Relaxed point defects in CdGaSbTe (I212121)

Each is one defect in a periodic cell, named by the atoms that it adds and removes. Nearby atoms may have rearranged, and its site needn't be the most stable one. Unless it was free, the lattice is the bulk crystal's, which may come from another functional.

One Te vacancy (Cd12Ga12Sb12Te11, charge +2), relaxed in r2SCAN+rVV10:
47
Lattice="-3.1965 -9.6258 -6.1409 3.1965 -9.6258 6.1409 -12.786 0 0" pbc="T T T"
Cd -9.501 -8.052 -4.577
Ga -6.438 -11.293 -4.491
Ga -12.765 -11.244 -4.539
Cd -3.437 -8.299 -4.358
Sb -11.272 -12.832 -3.076
Sb -4.89 -12.819 -3.064
Sb -7.867 -9.658 -3.058
Sb -14.206 -9.619 -3.099
Sb -11.239 -6.501 -3.072
Sb -4.904 -6.365 -3.104
Ga -13.148 -14.181 -1.942
Ga -6.377 -8.012 -1.685
Ga -6.355 -14.415 -1.63
Cd -9.638 -11.173 -1.573
Cd -3.205 -11.166 -1.613
Ga -12.822 -7.977 -1.616
Cd -9.571 -4.803 -1.611
Cd -3.163 -4.85 -1.581
Te -4.793 -15.833 -0.003
Te -7.97 -12.961 -0.028
Te -1.614 -12.962 0.018
Te -11.184 -9.369 -0.005
Te -4.792 -9.388 -0.006
Te -7.98 -6.599 -0.039
Te -1.608 -6.6 0.029
Te -4.792 -3.085 -0.005
Te -11.186 -3.023 -0.006
Te -7.9 -0.252 0.019
Te -1.686 -0.25 -0.029
Ga -3.231 -14.415 1.623
Cd -6.382 -11.16 1.604
Cd 0.053 -11.169 1.562
Ga -9.551 -7.974 1.608
Cd -6.42 -4.85 1.568
Cd -0.016 -4.802 1.596
Ga -3.211 -8.013 1.676
Ga -9.221 -14.181 1.933
Sb -1.716 -9.655 3.048
Sb -11.098 -12.832 3.064
Sb -4.696 -12.815 3.053
Sb -8.167 -9.615 3.091
Sb -11.136 -6.497 3.062
Sb -4.682 -6.363 3.095
Cd -6.149 -8.296 4.349
Ga -3.144 -11.291 4.48
Ga -9.609 -11.243 4.528
Cd -0.086 -8.045 4.567

One Te vacancy (Cd12Ga12Sb12Te11, charge -2), relaxed in r2SCAN+rVV10:
47
Lattice="-3.1965 -9.6258 -6.1409 3.1965 -9.6258 6.1409 -12.786 0 0" pbc="T T T"
Ga -6.36 -11.222 -4.562
Cd -9.625 -8.053 -4.486
Ga -12.797 -11.272 -4.368
Sb -14.366 -9.377 -3.36
Sb -4.804 -6.453 -3.313
Sb -4.894 -12.839 -3.112
Sb -7.876 -9.685 -3.08
Sb -11.268 -6.392 -2.992
Sb -11.421 -13.037 -2.839
Cd -3.175 -11.092 -1.787
Ga -6.321 -8.027 -1.758
Ga -12.788 -8.057 -1.687
Cd -3.185 -4.808 -1.731
Ga -6.401 -14.373 -1.606
Cd -9.58 -11.36 -1.6
Cd -9.543 -4.839 -1.518
Ga -12.751 -14.951 -1.243
Cd -9.918 -16.954 -0.853
Te -1.659 -12.997 -0.122
Te -4.793 -15.852 -0.005
Te -11.188 -9.5 -0.008
Te -4.791 -9.427 -0.007
Te -7.898 -6.651 -0.005
Te -1.686 -6.643 -0.006
Te -4.794 -3.062 -0.007
Te -11.187 -3.017 -0.006
Te -8.074 -0.184 0.022
Te -1.51 -0.185 -0.031
Te -7.927 -12.999 0.116
Cd 0.345 -16.942 0.844
Ga -9.616 -14.949 1.24
Cd -0.04 -4.839 1.512
Ga -3.189 -14.371 1.597
Cd -0.009 -11.353 1.593
Ga -9.588 -8.062 1.676
Ga -3.266 -8.021 1.741
Cd -6.404 -4.808 1.716
Cd -6.409 -11.086 1.778
Sb -10.95 -13.037 2.827
Sb -11.099 -6.392 2.984
Sb -4.693 -12.836 3.104
Sb -1.71 -9.674 3.071
Sb -4.785 -6.452 3.299
Sb -8.009 -9.379 3.351
Ga -9.578 -11.275 4.358
Ga -3.224 -11.216 4.548
Cd 0.045 -8.05 4.48

One Te vacancy (Cd12Ga12Sb12Te11, charge -1, atomic moments summing to 0.6 μB), relaxed in r2SCAN+rVV10:
47
Lattice="-3.1965 -9.6258 -6.1409 3.1965 -9.6258 6.1409 -12.786 0 0" pbc="T T T"
Ga -6.354 -11.234 -4.57
Cd -9.635 -8.082 -4.516
Ga -12.804 -11.253 -4.407
Sb -14.373 -9.405 -3.33
Sb -4.76 -6.449 -3.321
Sb -4.909 -12.849 -3.095
Sb -7.861 -9.678 -3.1
Sb -11.298 -6.433 -3.017
Sb -11.39 -12.974 -2.897
Cd -3.182 -11.12 -1.775
Ga -6.288 -8.038 -1.779
Ga -12.818 -8.07 -1.658
Cd -3.165 -4.819 -1.696
Ga -6.407 -14.399 -1.6
Cd -9.561 -11.326 -1.608
Cd -9.555 -4.831 -1.564
Ga -12.726 -14.822 -1.351
Cd -10.008 -16.972 -0.921
Te -1.625 -13.015 -0.106
Te -4.795 -15.869 -0.004
Te -11.185 -9.493 -0.006
Te -4.793 -9.442 -0.006
Te -7.902 -6.647 -0.049
Te -1.687 -6.646 0.039
Te -4.793 -3.073 -0.007
Te -11.185 -3.036 -0.005
Te -8.097 -0.171 -0.01
Te -1.487 -0.168 0.002
Te -7.959 -13.015 0.098
Cd 0.436 -16.96 0.908
Ga -9.647 -14.823 1.341
Ga -3.178 -14.401 1.59
Cd -0.023 -11.318 1.6
Cd -0.028 -4.833 1.551
Ga -9.557 -8.07 1.652
Cd -6.422 -4.816 1.678
Cd -6.4 -11.116 1.765
Ga -3.302 -8.036 1.768
Sb -10.981 -12.972 2.886
Sb -11.079 -6.435 3.012
Sb -4.674 -12.847 3.084
Sb -1.726 -9.672 3.089
Sb -8 -9.407 3.32
Sb -4.826 -6.443 3.309
Ga -9.57 -11.253 4.4
Cd 0.044 -8.08 4.514
Ga -3.229 -11.232 4.558

One Sb vacancy (Cd12Ga12Sb11Te12, charge +3), relaxed in r2SCAN+rVV10:
47
Lattice="-3.1965 -9.6258 -6.1409 3.1965 -9.6258 6.1409 -12.786 0 0" pbc="T T T"
Cd -3.588 -7.718 -4.874
Cd -9.491 -8.101 -4.602
Ga -6.404 -11.225 -4.495
Sb -11.316 -6.476 -3.267
Sb -4.918 -12.889 -3.163
Sb -7.837 -9.621 -3.053
Sb -4.92 -6.345 -2.961
Sb -11.299 -12.813 -2.942
Ga -12.845 -14.481 -1.669
Cd -9.581 -4.923 -1.707
Ga -6.38 -14.449 -1.648
Cd -9.531 -11.167 -1.567
Ga -6.418 -7.992 -1.623
Cd -3.186 -4.698 -1.587
Ga -12.45 -7.567 -1.271
Cd -3.572 -11.543 -1.241
Te -11.237 -3.105 -0.102
Te -11.177 -15.857 -0.03
Te -4.784 -15.828 0.012
Te -7.995 -13.032 -0.031
Te -1.549 -13.013 0.028
Te -11.162 -9.407 0.047
Te -4.774 -9.369 0.006
Te -7.99 -6.565 0.018
Te -1.682 -6.579 0.002
Te -4.821 -2.995 0.026
Te -1.559 -0.258 -0.008
Te -7.999 -0.202 -0.035
Ga -9.279 -2.072 1.242
Cd -6.386 -11.244 1.536
Ga -9.636 -14.383 1.613
Cd -0.016 -11.189 1.622
Cd 0.034 -4.878 1.6
Cd -6.395 -4.782 1.625
Ga -3.198 -14.422 1.673
Ga -9.528 -7.99 1.68
Ga -3.195 -8.039 1.726
Sb -4.714 -12.833 3.047
Sb -8.036 -9.62 3.022
Sb -11.072 -12.791 3.053
Sb -1.705 -9.629 3.114
Sb -11.101 -6.479 3.086
Sb -4.685 -6.4 3.083
Ga -9.545 -11.184 4.402
Ga -3.194 -11.271 4.462
Cd -6.387 -8.021 4.509
Cd -0.018 -8.044 4.607

One Sb vacancy (Cd12Ga12Sb11Te12, charge -3), relaxed in r2SCAN+rVV10:
47
Lattice="-3.1965 -9.6258 -6.1409 3.1965 -9.6258 6.1409 -12.786 0 0" pbc="T T T"
Ga -6.346 -11.241 -4.51
Cd -9.601 -7.972 -4.515
Ga -13.132 -10.456 -4.238
Cd -2.942 -8.69 -4.167
Sb -4.753 -6.541 -3.211
Sb -11.542 -12.632 -3.135
Sb -7.859 -9.63 -3.07
Sb -4.737 -12.67 -2.988
Sb -11.568 -6.71 -2.996
Cd -2.955 -10.517 -1.993
Ga -13.219 -8.866 -1.914
Ga -6.367 -7.959 -1.672
Ga -12.757 -14.402 -1.621
Ga -6.305 -14.326 -1.644
Cd -9.627 -11.287 -1.63
Cd -9.828 -4.957 -1.638
Cd -3.15 -4.924 -1.58
Te -1.667 -12.867 -0.147
Te -7.877 -0.168 -0.05
Te -1.59 -0.204 -0.057
Te -4.748 -15.83 -0.006
Te -7.997 -13.039 0.028
Te -11.097 -9.414 -0.002
Te -4.819 -9.378 0.04
Te -1.533 -6.686 -0.006
Te -7.992 -6.562 -0.002
Te -4.772 -3.035 -0.024
Te -11.123 -2.932 0.045
Te -11.298 -15.969 0.114
Cd 0.083 -11.243 1.512
Ga -3.075 -14.417 1.606
Ga -3.217 -7.896 1.647
Cd 0.008 -4.774 1.565
Ga -9.592 -14.572 1.656
Cd -6.344 -11.273 1.66
Ga -9.535 -8.065 1.671
Cd -6.519 -4.646 1.669
Sb -11.066 -12.889 3.049
Sb -1.724 -9.648 2.96
Sb -4.697 -12.98 3.12
Sb -8.031 -9.624 3.139
Sb -11.037 -6.406 3.058
Sb -4.7 -6.267 3.091
Ga -3.197 -11.237 4.441
Ga -9.549 -11.311 4.492
Cd -0.005 -8.049 4.463
Cd -6.322 -7.949 4.611

One Sb vacancy (Cd12Ga12Sb11Te12, charge +1), relaxed in r2SCAN+rVV10:
47
Lattice="-3.1965 -9.6258 -6.1409 3.1965 -9.6258 6.1409 -12.786 0 0" pbc="T T T"
Te -11.161 -9.712 -5.996
Cd -3.557 -7.699 -4.89
Ga -6.423 -11.205 -4.5
Cd -9.497 -7.865 -4.518
Ga -12.751 -10.722 -3.999
Sb -4.908 -12.961 -3.282
Sb -11.346 -12.775 -3.061
Sb -7.937 -9.658 -3.059
Sb -11.344 -6.443 -3.016
Sb -4.938 -6.344 -2.974
Ga -12.759 -8.521 -2.126
Ga -6.37 -14.474 -1.685
Ga -12.822 -14.433 -1.69
Ga -6.44 -8.053 -1.674
Cd -9.555 -11.333 -1.515
Cd -3.069 -4.865 -1.533
Cd -3.52 -11.575 -1.387
Cd -9.699 -4.773 -1.442
Te -1.492 -6.877 -0.232
Te -11.131 -15.868 -0.075
Te -11.172 -9.478 -0.059
Te -4.763 -9.433 -0.056
Te -4.705 -15.793 -0.022
Te -7.921 -13.085 0.012
Te -1.526 -12.96 0.047
Te -7.977 -6.597 0.007
Te -4.778 -3.009 -0.031
Te -1.582 -0.225 -0.029
Te -11.077 -2.764 0.233
Cd 0.072 -4.903 1.338
Cd -6.392 -11.205 1.587
Ga -9.592 -8.022 1.617
Ga -3.125 -7.99 1.56
Cd -6.401 -4.743 1.583
Ga -9.588 -14.459 1.653
Ga -3.21 -14.354 1.699
Cd 0.073 -11.146 1.689
Sb -11.113 -6.432 3.024
Sb -4.67 -6.413 2.993
Sb -11.031 -12.834 3.107
Sb -4.776 -12.828 3.141
Sb -8.109 -9.621 3.054
Sb -1.782 -9.635 3.094
Ga -9.47 -11.284 4.54
Cd -6.292 -8.093 4.486
Cd -0.017 -8.051 4.51
Ga -3.273 -11.224 4.553

One Sb vacancy (Cd12Ga12Sb11Te12, charge -1), relaxed in r2SCAN+rVV10:
47
Lattice="-3.1965 -9.6258 -6.1409 3.1965 -9.6258 6.1409 -12.786 0 0" pbc="T T T"
Ga -13.339 -10.759 -4.6
Ga -6.299 -11.216 -4.496
Cd -9.678 -8.085 -4.517
Cd -2.594 -8.697 -4.397
Sb -11.63 -12.537 -3.187
Sb -4.613 -6.702 -3.192
Sb -7.875 -9.659 -3.067
Sb -11.646 -6.773 -3.022
Sb -4.617 -12.507 -2.916
Cd -2.6 -10.502 -1.758
Ga -12.818 -14.36 -1.69
Ga -6.315 -8.047 -1.677
Cd -9.758 -5.114 -1.725
Ga -6.216 -14.247 -1.595
Cd -9.668 -11.286 -1.632
Cd -3.181 -4.901 -1.6
Ga -13.345 -8.494 -1.548
Te -1.669 -12.933 -0.094
Te -11.174 -3.057 -0.139
Te -8.06 -0.182 -0.075
Te -11.294 -15.891 0.029
Te -4.799 -15.876 0.041
Te -8.004 -13.028 0.043
Te -11.193 -9.437 -0.002
Te -4.726 -9.423 0.026
Te -7.929 -6.586 -0.013
Te -4.753 -3.02 -0.006
Te -1.523 -0.177 -0.022
Te -1.598 -6.555 0.136
Ga -9.63 -14.557 1.647
Ga -3.011 -14.582 1.634
Cd -0.01 -11.234 1.576
Ga -9.552 -8.045 1.624
Cd -6.559 -4.58 1.634
Cd -6.307 -11.314 1.672
Ga -3.286 -7.884 1.717
Cd 0.034 -4.68 1.663
Sb -11.096 -12.868 3.038
Sb -1.796 -9.63 3.043
Sb -11.065 -6.425 3.045
Sb -4.648 -13.072 3.102
Sb -8.022 -9.599 3.082
Sb -4.678 -6.125 3.102
Ga -9.585 -11.258 4.425
Ga -3.241 -11.304 4.485
Cd -0.017 -8.046 4.505
Cd -6.336 -7.858 4.523

One Sb vacancy (Cd12Ga12Sb11Te12, charge +2, atomic moments summing to 0.5 μB), relaxed in r2SCAN+rVV10:
47
Lattice="-3.1965 -9.6258 -6.1409 3.1965 -9.6258 6.1409 -12.786 0 0" pbc="T T T"
Cd -3.604 -7.717 -4.844
Cd -9.466 -8.059 -4.644
Ga -6.395 -11.224 -4.489
Sb -11.415 -6.602 -3.332
Sb -4.886 -12.896 -3.183
Sb -7.831 -9.596 -3.078
Sb -11.309 -12.816 -2.96
Sb -4.926 -6.321 -2.946
Cd -9.621 -5.002 -1.886
Ga -12.864 -14.493 -1.702
Ga -6.37 -14.432 -1.658
Cd -9.518 -11.164 -1.597
Ga -6.429 -7.975 -1.61
Cd -3.181 -4.683 -1.542
Cd -3.58 -11.527 -1.24
Ga -12.07 -7.06 -0.845
Te -11.232 -3.175 -0.132
Te -11.222 -15.816 0.004
Te -4.741 -15.816 -0.029
Te -7.981 -13.001 -0.044
Te -1.538 -12.993 0.007
Te -11.152 -9.432 -0.007
Te -4.816 -9.384 0.023
Te -1.819 -6.679 -0.045
Te -8.038 -6.576 0.002
Te -4.842 -2.992 0.049
Te -1.545 -0.259 -0.002
Te -8.001 -0.216 -0.032
Ga -9.281 -2.12 1.196
Cd -0.063 -5.003 1.517
Ga -9.578 -14.369 1.63
Cd -6.392 -11.247 1.57
Cd 0.027 -11.164 1.611
Cd -6.422 -4.825 1.628
Ga -3.179 -14.408 1.65
Ga -9.55 -8.094 1.651
Ga -3.249 -8.018 1.749
Sb -4.692 -12.838 3.047
Sb -11.097 -6.507 3.039
Sb -11.065 -12.798 3.062
Sb -8.019 -9.615 3.072
Sb -1.714 -9.629 3.091
Sb -4.725 -6.406 3.149
Ga -9.522 -11.21 4.421
Ga -3.185 -11.265 4.464
Cd 0.008 -8.067 4.577
Cd -6.433 -7.995 4.602

One Sb vacancy (Cd12Ga12Sb11Te12, charge -2, atomic moments summing to 0.6 μB), relaxed in r2SCAN+rVV10:
47
Lattice="-3.1965 -9.6258 -6.1409 3.1965 -9.6258 6.1409 -12.786 0 0" pbc="T T T"
Ga -6.319 -11.235 -4.499
Ga -13.271 -10.663 -4.526
Cd -9.636 -8.033 -4.513
Cd -2.725 -8.753 -4.272
Sb -11.601 -12.568 -3.17
Sb -4.666 -6.645 -3.22
Sb -7.864 -9.645 -3.067
Sb -11.612 -6.745 -3.019
Sb -4.677 -12.56 -2.913
Cd -2.745 -10.448 -1.878
Ga -12.787 -14.376 -1.66
Ga -6.331 -8.002 -1.679
Cd -9.773 -5.058 -1.705
Ga -6.268 -14.28 -1.616
Cd -9.656 -11.281 -1.642
Ga -13.3 -8.588 -1.629
Cd -3.177 -4.921 -1.598
Te -1.676 -12.898 -0.133
Te -11.16 -3.031 -0.085
Te -7.95 -0.181 -0.071
Te -4.774 -15.854 0.017
Te -8.013 -13.028 0.038
Te -11.137 -9.42 0.008
Te -4.767 -9.396 0.039
Te -7.953 -6.576 -0.006
Te -4.758 -3.038 -0.01
Te -1.549 -0.203 -0.036
Te -11.301 -15.938 0.069
Te -1.57 -6.585 0.102
Cd 0.024 -11.24 1.531
Ga -9.621 -14.566 1.644
Ga -3.03 -14.509 1.617
Cd -6.327 -11.3 1.667
Ga -9.535 -8.05 1.654
Ga -3.263 -7.888 1.698
Cd 0.022 -4.695 1.659
Cd -6.55 -4.602 1.654
Sb -11.099 -12.885 3.031
Sb -1.758 -9.638 3.003
Sb -4.663 -13.031 3.099
Sb -8.025 -9.618 3.113
Sb -11.05 -6.416 3.058
Sb -4.702 -6.187 3.102
Ga -9.582 -11.294 4.441
Ga -3.206 -11.283 4.46
Cd -0.007 -8.053 4.494
Cd -6.329 -7.909 4.569

One Sb vacancy (Cd12Ga12Sb11Te12, charge -4, atomic moments summing to 0.5 μB), loosely relaxed in r2SCAN+rVV10:
47
Lattice="-3.1965 -9.6258 -6.1409 3.1965 -9.6258 6.1409 -12.786 0 0" pbc="T T T"
Ga -6.345 -11.243 -4.502
Cd -9.625 -7.968 -4.532
Ga -13.294 -10.552 -4.099
Cd -2.803 -8.608 -4.125
Sb -11.515 -12.668 -3.172
Sb -4.771 -6.567 -3.205
Sb -7.872 -9.625 -3.08
Sb -4.772 -12.688 -2.965
Sb -11.522 -6.633 -2.99
Ga -13.36 -8.752 -2.089
Cd -2.819 -10.648 -2.037
Ga -6.339 -14.36 -1.663
Ga -6.361 -7.99 -1.658
Cd -9.766 -4.907 -1.658
Ga -12.696 -14.41 -1.621
Cd -9.673 -11.256 -1.649
Cd -3.169 -4.93 -1.601
Te -1.649 -12.936 -0.117
Te -11.179 -9.368 -0.069
Te -4.752 -15.825 -0.009
Te -7.991 -12.986 -0.001
Te -4.763 -9.41 0
Te -7.988 -6.588 -0.001
Te -1.552 -6.648 0.009
Te -11.151 -2.958 0.043
Te -4.764 -3.023 -0.028
Te -7.93 -0.216 0.016
Te -1.554 -0.184 -0.007
Te -11.253 -15.923 0.114
Cd 0.074 -11.229 1.486
Ga -3.077 -14.435 1.638
Cd -6.325 -11.239 1.645
Ga -9.582 -8.097 1.636
Ga -3.213 -7.912 1.642
Cd -0.011 -4.775 1.596
Ga -9.539 -14.511 1.652
Cd -6.488 -4.687 1.674
Sb -11.081 -12.876 3.038
Sb -1.696 -9.628 2.974
Sb -4.664 -12.924 3.122
Sb -8.065 -9.638 3.127
Sb -11.015 -6.399 3.063
Sb -4.727 -6.34 3.109
Ga -9.573 -11.316 4.506
Ga -3.191 -11.18 4.474
Cd 0.032 -8.04 4.486
Cd -6.353 -8.012 4.645

One Cd vacancy (Cd11Ga12Sb12Te12, charge -2), relaxed in r2SCAN+rVV10:
47
Lattice="-3.1965 -9.6258 -6.1409 3.1965 -9.6258 6.1409 -12.786 0 0" pbc="T T T"
Te -4.668 -9.763 -5.994
Ga -6.366 -11.233 -4.569
Cd -9.58 -8.022 -4.523
Ga -12.897 -11.153 -4.401
Sb -14.475 -9.348 -3.356
Sb -4.716 -6.702 -3.383
Sb -11.337 -12.812 -3.079
Sb -4.909 -12.825 -3.067
Sb -7.854 -9.651 -3.075
Sb -11.325 -6.421 -3.059
Cd -3.104 -11.12 -1.754
Cd -3.292 -4.96 -1.759
Ga -12.872 -8.087 -1.714
Ga -6.321 -7.957 -1.741
Ga -12.719 -14.451 -1.577
Ga -6.381 -14.445 -1.639
Cd -9.598 -11.229 -1.613
Cd -9.593 -4.821 -1.605
Te -1.624 -12.978 -0.05
Te -4.777 -3.056 -0.057
Te -4.768 -15.839 0.011
Te -7.982 -13.014 0.006
Te -11.209 -9.424 -0.009
Te -4.782 -9.426 -0.019
Te -7.968 -6.619 -0.017
Te -1.609 -6.596 0.002
Te -11.188 -3.022 0.008
Te -8.008 -0.194 0.02
Te -11.311 -15.896 0.151
Ga -9.614 -14.455 1.608
Cd -0.008 -11.252 1.606
Cd -6.36 -11.221 1.62
Cd -6.403 -4.786 1.598
Cd 0.012 -4.832 1.632
Ga -3.078 -14.496 1.708
Ga -9.583 -8.03 1.652
Ga -3.213 -8.007 1.654
Sb -11.086 -12.863 3.09
Sb -4.643 -12.87 3.063
Sb -8.116 -9.653 3.102
Sb -1.705 -9.611 3.093
Sb -11.049 -6.427 3.12
Sb -4.727 -6.423 3.111
Ga -3.212 -11.222 4.508
Ga -9.672 -11.222 4.554
Cd 0.081 -8.103 4.63
Cd -6.494 -7.967 4.639

One Ga vacancy (Cd12Ga11Sb12Te12, charge -3), loosely relaxed in r2SCAN+rVV10:
47
Lattice="-3.1965 -9.6258 -6.1409 3.1965 -9.6258 6.1409 -12.786 0 0" pbc="T T T"
Cd -9.567 -8.023 -4.644
Ga -6.381 -11.269 -4.493
Ga -12.762 -11.201 -4.504
Cd -3.186 -8.032 -4.501
Sb -11.31 -12.872 -3.092
Sb -7.902 -9.638 -3.114
Sb -11.268 -6.414 -3.133
Sb -4.901 -12.854 -3.043
Sb -14.256 -9.643 -3.018
Sb -4.931 -6.435 -3.04
Ga -6.548 -14.448 -1.711
Ga -12.836 -14.428 -1.631
Cd -9.633 -11.219 -1.613
Ga -6.361 -8.14 -1.615
Ga -12.803 -7.914 -1.637
Cd -9.569 -4.828 -1.611
Cd -3.309 -11.162 -1.518
Cd -3.119 -4.915 -1.524
Te -4.783 -15.819 -0.072
Te -7.991 -0.214 -0.055
Te -11.181 -15.83 0
Te -1.6 -12.995 0.036
Te -7.996 -12.94 0.036
Te -11.207 -9.412 0.004
Te -7.968 -6.619 0.002
Te -4.788 -3.086 0.048
Te -11.191 -3.017 0.015
Te -1.617 -0.17 -0.01
Te -4.744 -9.303 0.089
Te -1.611 -6.717 0.052
Cd -0.065 -4.881 1.536
Ga -3.219 -14.462 1.641
Cd -6.291 -11.149 1.575
Ga -9.582 -8.019 1.64
Ga -9.591 -14.386 1.653
Cd -0.104 -11.104 1.811
Cd -6.289 -4.972 1.821
Sb -2.034 -9.441 2.852
Sb -4.364 -6.628 2.884
Sb -11.106 -12.823 3.101
Sb -4.65 -12.827 3.1
Sb -8.073 -9.601 3.094
Sb -11.108 -6.444 3.084
Ga -3.016 -11.224 4.442
Cd -0.129 -8.171 4.385
Cd -6.286 -7.869 4.42
Ga -9.58 -11.217 4.501

One Ga vacancy (Cd12Ga11Sb12Te12, charge -2, atomic moments summing to 0.5 μB), loosely relaxed in r2SCAN+rVV10:
47
Lattice="-3.1965 -9.6258 -6.1409 3.1965 -9.6258 6.1409 -12.786 0 0" pbc="T T T"
Cd -9.591 -7.986 -4.592
Ga -12.751 -11.266 -4.464
Ga -6.409 -11.268 -4.486
Cd -3.173 -8.071 -4.496
Sb -11.238 -12.935 -3.091
Sb -4.9 -12.858 -3.059
Sb -7.914 -9.626 -3.105
Sb -11.311 -6.37 -3.121
Sb -14.243 -9.671 -2.998
Sb -4.903 -6.45 -3.038
Ga -6.424 -14.514 -1.682
Ga -12.806 -14.447 -1.629
Cd -9.614 -11.232 -1.609
Ga -6.355 -8.142 -1.626
Ga -12.82 -7.905 -1.638
Cd -3.093 -4.903 -1.562
Cd -9.569 -4.81 -1.616
Cd -3.327 -11.159 -1.516
Te -11.178 -15.86 0
Te -4.738 -15.828 -0.005
Te -7.982 -13.009 -0.016
Te -1.586 -12.968 0.024
Te -11.203 -9.392 -0.01
Te -7.971 -6.628 -0.018
Te -4.779 -3.051 -0.011
Te -11.192 -3.013 0.004
Te -8.006 -0.209 0.021
Te -1.628 -0.181 -0.002
Te -4.754 -9.298 0.091
Te -1.628 -6.695 0.056
Cd -6.307 -11.182 1.516
Cd -0.054 -4.868 1.514
Ga -9.626 -14.361 1.627
Ga -3.161 -14.434 1.67
Cd -0.147 -11.011 1.711
Ga -9.578 -8.009 1.656
Cd -6.222 -5.002 1.668
Sb -2.081 -9.321 2.923
Sb -4.382 -6.712 2.984
Sb -11.162 -12.757 3.053
Sb -4.655 -12.814 3.082
Sb -8.083 -9.641 3.062
Sb -11.111 -6.426 3.083
Cd -0.099 -8.132 4.44
Ga -9.601 -11.218 4.497
Ga -3.119 -11.16 4.462
Cd -6.331 -7.982 4.485

One interstitial Te atom (Cd12Ga12Sb12Te13, charge -2), loosely relaxed in r2SCAN+rVV10:
49
Lattice="-3.1965 -9.6258 -6.1409 3.1965 -9.6258 6.1409 -12.786 0 0" pbc="T T T"
Cd -9.483 -8.045 -4.889
Ga -6.446 -11.154 -4.669
Ga -12.749 -11.501 -4.568
Cd -3.152 -8.194 -4.371
Sb -11.08 -6.427 -3.32
Sb -4.957 -12.813 -3.213
Sb -7.87 -9.559 -3.18
Sb -11.178 -13.012 -3.119
Sb -14.084 -9.797 -3.083
Sb -4.909 -6.468 -3.093
Ga -12.388 -8.157 -1.885
Cd -9.449 -11.32 -1.764
Ga -12.846 -14.372 -1.662
Ga -6.456 -14.404 -1.693
Cd -3.31 -11.157 -1.688
Cd -2.958 -5.105 -1.686
Cd -9.526 -4.811 -1.668
Ga -6.451 -7.992 -1.64
Te -1.193 -6.97 -0.296
Te -4.909 -2.563 -0.25
Te -4.653 -15.714 -0.075
Te -1.662 -12.908 -0.063
Te -11.03 -9.627 -0.085
Te -11.253 -3.119 -0.088
Te -7.937 -12.932 0.035
Te -4.846 -9.378 0.01
Te -8.042 -6.636 0.036
Te -8.247 -0.186 0.028
Te -1.551 -0.083 -0.045
Te -11.484 -15.605 0.319
Te -4.015 -5.374 0.883
Cd -0.15 -4.956 1.414
Ga -3.109 -14.379 1.65
Cd -0.061 -11.171 1.585
Ga -9.655 -8.074 1.595
Ga -9.53 -14.337 1.707
Cd -6.323 -11.199 1.671
Ga -3.5 -7.756 1.742
Cd -6.471 -5.573 2.215
Sb -1.783 -9.389 2.857
Sb -11.086 -6.374 2.992
Sb -11.129 -12.793 3.105
Sb -4.577 -12.767 3.121
Sb -8.126 -9.597 3.083
Sb -4.711 -6.918 4.029
Ga -3.293 -10.841 4.395
Ga -9.62 -11.2 4.484
Cd 0.001 -7.985 4.457
Cd -7.049 -8.006 5.051

One interstitial Te atom (Cd12Ga12Sb12Te13, charge -1, atomic moments summing to 0.5 μB), loosely relaxed in r2SCAN+rVV10:
49
Lattice="-3.1965 -9.6258 -6.1409 3.1965 -9.6258 6.1409 -12.786 0 0" pbc="T T T"
Cd -9.499 -8.058 -4.847
Ga -12.692 -11.436 -4.629
Ga -6.423 -11.189 -4.639
Cd -3.121 -8.158 -4.364
Sb -11.099 -6.45 -3.268
Sb -4.984 -12.869 -3.185
Sb -7.878 -9.595 -3.179
Sb -11.197 -13.009 -3.114
Sb -14.093 -9.817 -3.101
Sb -4.876 -6.447 -3.037
Ga -12.46 -8.171 -1.874
Cd -9.49 -11.311 -1.741
Cd -3.275 -11.246 -1.731
Ga -6.457 -8.006 -1.667
Ga -12.878 -14.349 -1.636
Cd -9.554 -4.812 -1.63
Cd -3.306 -4.695 -1.586
Ga -6.429 -14.353 -1.519
Te -1.27 -6.717 -0.452
Te -4.976 -2.632 -0.156
Te -11.111 -9.607 -0.084
Te -4.835 -9.465 -0.089
Te -11.251 -3.098 -0.051
Te -4.642 -15.737 -0.006
Te -1.671 -12.92 -0.014
Te -8.07 -6.682 0.023
Te -1.563 -0.081 -0.005
Te -7.991 -12.902 0.095
Te -11.45 -15.627 0.279
Te -4.174 -5.541 1.108
Ga -3.077 -7.904 1.216
Cd -0.108 -4.945 1.491
Cd -0.018 -11.224 1.605
Ga -9.682 -8.111 1.576
Ga -9.549 -14.378 1.742
Ga -3.103 -14.407 1.691
Cd -6.313 -11.187 1.702
Cd -6.654 -5.712 2.339
Sb -1.73 -9.44 2.864
Sb -11.067 -6.402 3.012
Sb -11.088 -12.783 3.137
Sb -4.596 -12.799 3.13
Sb -8.136 -9.595 3.075
Sb -4.376 -6.977 3.907
Ga -3.3 -10.885 4.365
Ga -9.605 -11.177 4.528
Cd 0.002 -7.978 4.482
Cd -6.934 -7.731 4.702
Te -5.042 -9.707 6.051
